Relaxed surfaces of PdZn6O8 (Fm-3m)

Miller indices refer to the conventional cell with roughly a = 8.6 Å. A slab's termination, or an adsorbate's site, needn't be the most stable one. Unless it was free, the lattice is the bulk crystal's, which may come from another functional.

A (100) slab (24 O, 3 Pd and 18 Zn atoms), relaxed in r2SCAN with the first 15 atoms held:
45
Lattice="6.0389 0 0 0 6.0389 0 0 0 25.094" pbc="T T F"
O 3.019 3.019 11.41
O 3.019 0 11.549
Zn 1.51 1.51 11.549
Zn 4.529 1.51 11.549
O 0 3.019 11.549
Zn 1.51 4.529 11.549
Zn 4.529 4.529 11.549
O 0 0 11.687
Pd 0 0 13.684
Zn 3.019 0 13.684
O 1.412 1.412 13.684
O 4.627 1.412 13.684
Zn 0 3.019 13.684
O 1.412 4.627 13.684
O 4.627 4.627 13.684
O 0.13 0.559 6.847
Zn 1.329 1.971 7.177
Zn 4.46 1.211 7.332
O 0.084 3.534 7.295
Zn 4.388 4.337 7.285
O 3.114 5.761 7.319
O 3.125 2.724 7.351
Zn 1.222 5.124 7.471
O 1.586 1.605 9.407
O 4.442 1.573 9.438
Pd 3.028 2.973 9.407
Zn 0.011 3.064 9.414
Zn 3.031 6.01 9.435
O 1.637 4.435 9.459
O 4.448 4.384 9.472
O 0 0 15.68
Zn 1.478 1.49 15.843
Zn 4.55 1.477 15.844
O 0 3.019 15.778
Zn 4.562 4.55 15.844
Zn 1.49 4.561 15.843
O 3.019 6.038 15.778
O 3.02 3.019 16.005
Zn 3.017 0 17.924
O 4.301 1.506 17.92
O 1.507 1.737 17.92
Zn 0.001 3.02 17.924
Pd 3.02 3.019 17.926
O 4.532 4.301 17.92
O 1.738 4.531 17.92

A (110) slab (32 O, 4 Pd and 24 Zn atoms), relaxed in r2SCAN:
60
Lattice="6.0389 0 0 0 8.5403 0 0 0 26.3578" pbc="T T F"
O 1.588 4.15 7.122
O 4.45 4.15 7.122
O 0 1.113 7.248
Zn 1.425 2.29 7.31
Zn 4.614 2.29 7.31
Zn 0 5.048 7.612
O 3.019 2.165 8.432
Pd 3.019 4.238 8.56
O 0 6.527 8.749
Zn 0 8.403 8.668
O 3.019 6.179 8.831
O 1.669 4.14 10.039
O 4.37 4.14 10.039
Zn 1.486 6.248 10.054
Zn 4.553 6.248 10.054
O 1.39 0.255 10.185
O 4.649 0.255 10.185
Zn 1.547 2.237 10.335
Zn 4.492 2.237 10.335
Pd 0 0.085 11.621
O 0 6.607 11.552
Zn 3.019 8.517 11.602
O 0 2.067 11.71
Zn 3.019 4.307 11.676
O 3.019 6.45 11.684
O 3.019 2.111 11.787
O 1.392 0.012 13.053
O 4.647 0.012 13.053
Zn 1.485 6.411 13.082
Zn 4.554 6.411 13.082
Zn 1.535 2.141 13.276
Zn 4.504 2.141 13.276
O 1.628 4.282 13.305
O 4.411 4.282 13.305
O 3.019 6.337 14.647
O 0 6.381 14.57
Zn 0 0.037 14.682
O 0 2.179 14.673
Pd 3.019 4.355 14.736
O 3.019 2.337 14.805
Zn 0 4.247 14.756
Zn 1.472 6.508 16.023
Zn 4.567 6.508 16.023
O 1.63 4.525 16.173
O 4.409 4.525 16.173
Zn 1.533 1.978 16.304
Zn 4.506 1.978 16.304
O 1.35 8.41 16.318
O 4.689 8.41 16.318
O 0 1.909 17.527
O 3.019 2.257 17.609
Zn 3.019 4.133 17.69
Pd 0 8.508 17.798
O 0 6.435 17.926
Zn 3.019 0.778 18.746
Zn 1.595 6.56 19.048
Zn 4.444 6.56 19.048
O 3.019 5.383 19.11
O 1.431 8.42 19.235
O 4.608 8.42 19.235

A (311) slab (32 O, 4 Pd and 24 Zn atoms), relaxed in r2SCAN with the first 23 atoms held:
60
Lattice="6.0389 0 0 -3.0194 10.0143 0 0 0 24.4546" pbc="T T F"
O 3.019 9.163 10.752
O 1.412 4.185 10.919
O 4.627 4.185 10.919
O 0 9.104 10.877
Zn 1.51 0.455 11.521
Zn 4.529 0.455 11.521
Pd 0 5.462 11.521
Zn 3.019 5.462 11.521
O -1.412 6.739 12.123
O 1.412 6.739 12.123
O 0 1.821 12.165
O 3.019 1.762 12.29
Zn 1.51 3.186 12.808
Zn 4.529 3.186 12.808
Zn 0 8.194 12.808
O 0 4.611 13.327
O 3.019 4.552 13.452
O -1.412 9.648 13.494
O 1.412 9.648 13.494
Zn 0 0.91 14.096
Pd 3.019 0.91 14.096
Zn -1.51 5.918 14.096
Zn 1.51 5.918 14.096
O 0 1.156 7.21
Zn 1.458 2.329 7.688
Zn 4.581 2.329 7.688
O 3.019 3.352 7.729
Zn 3.019 7.569 7.929
O 0 3.731 8.398
O -1.573 8.75 8.406
O 1.573 8.75 8.406
Pd 0 0.056 8.92
Zn 1.493 4.845 8.964
Zn 4.546 4.845 8.964
O 3.019 6.024 9.016
Zn 0 9.944 9
O 1.463 1.255 9.521
O 4.576 1.255 9.521
O 0 6.362 9.692
Zn 0 2.697 10.326
Zn -1.454 7.778 10.33
Zn 1.454 7.778 10.33
O 1.597 2.203 14.608
O 4.442 2.203 14.608
O 0 7.262 14.556
O 3.019 7.309 14.908
Zn -1.457 8.609 15.565
Zn 1.457 8.609 15.565
Zn 3.019 3.685 15.687
O 0 9.972 15.841
O 1.582 5.123 15.969
O 4.457 5.123 15.969
O 0 0.387 16.183
Zn 1.567 1.371 16.627
Zn 4.472 1.371 16.627
Pd 3.019 6.383 16.616
Zn 0 6.257 16.661
O 3.019 2.401 17.196
O -1.503 7.491 17.163
O 1.503 7.491 17.163

A (210) slab (48 O, 6 Pd and 36 Zn atoms), relaxed in r2SCAN with the first 30 atoms held:
90
Lattice="8.5403 0 0 -4.2701 9.5483 0 0 0 24.9691" pbc="T T F"
O 4.27 1.017 10.959
Zn 2.135 0.955 11.083
Zn 6.405 0.955 11.083
O -1.996 5.729 11.083
Pd 0 5.729 11.083
O 1.996 5.729 11.083
O 0 0.893 11.207
Zn 0 2.864 12.038
O 2.135 2.864 12.038
Zn 4.27 2.864 12.038
O 6.405 2.864 12.038
O 0 7.515 11.976
Zn -2.135 7.639 12.038
Zn 2.135 7.639 12.038
O 4.27 7.763 12.1
O 0 4.836 12.869
Pd 0 0 12.993
O 1.996 0 12.993
O 6.544 0 12.993
Zn -2.135 4.774 12.993
Zn 2.135 4.774 12.993
O 4.27 4.712 13.117
O 0 1.786 13.886
Zn 2.135 1.91 13.948
Zn 6.405 1.91 13.948
O -2.135 6.684 13.948
Zn 0 6.684 13.948
O 2.135 6.684 13.948
Zn 4.27 6.684 13.948
O 4.27 2.034 14.01
O -0.229 3.335 7.049
O 2.298 7.799 7.243
Pd 4.257 7.806 7.239
O -2.32 7.792 7.294
O 4.548 2.86 7.372
Zn 6.484 3.006 7.409
Zn 1.353 2.807 7.829
Zn 4.202 4.629 8.244
Zn -0.173 4.881 8.228
Zn -1.894 9.394 8.199
O 4.227 9.425 8.226
O 2.141 4.629 8.327
Zn 2.076 9.453 8.258
O 4.358 0.053 8.365
O 6.312 4.822 8.396
Zn 2.021 6.635 8.847
O 4.184 6.631 8.751
O 2.293 1.692 9.01
Zn -2.157 6.711 9.031
Pd 4.32 1.874 9.112
O 6.297 1.828 9.172
O 0.009 6.595 9.254
O 4.26 3.646 10.09
O 0.005 3.923 10.222
Zn 2.213 3.942 10.235
Zn 6.37 3.87 10.195
O -2.175 8.539 10.165
Zn 0.038 8.595 10.201
O 2.174 8.562 10.188
Zn 4.257 8.612 10.154
O 2.279 3.828 14.837
O 6.273 3.831 14.838
O 4.261 8.663 14.798
Pd 4.279 3.811 14.883
Zn -2.19 8.623 14.876
Zn 2.136 8.628 14.866
O 0.005 8.51 15.099
O 4.266 5.637 15.76
O 6.434 0.96 15.852
O 2.128 1.056 15.865
Zn -2.226 5.796 15.932
Zn 0.004 1.086 15.964
Zn 2.178 5.734 15.975
O 0.05 5.913 15.992
Zn 4.33 0.975 16.051
Zn 1.99 2.941 16.707
O 4.347 2.862 16.666
Zn 6.493 2.858 16.697
O -1.997 7.664 16.699
O 1.964 7.62 16.792
O -0.022 2.831 16.939
Pd -0.052 7.721 16.858
Zn -0.168 4.626 17.437
O 6.313 4.659 17.645
Zn 3.166 8.689 17.55
O 2.317 4.618 17.672
Zn 4.29 4.62 17.657
Zn -2.212 9.438 17.68
O -0.286 9.446 17.753
O 0.25 0.187 17.921
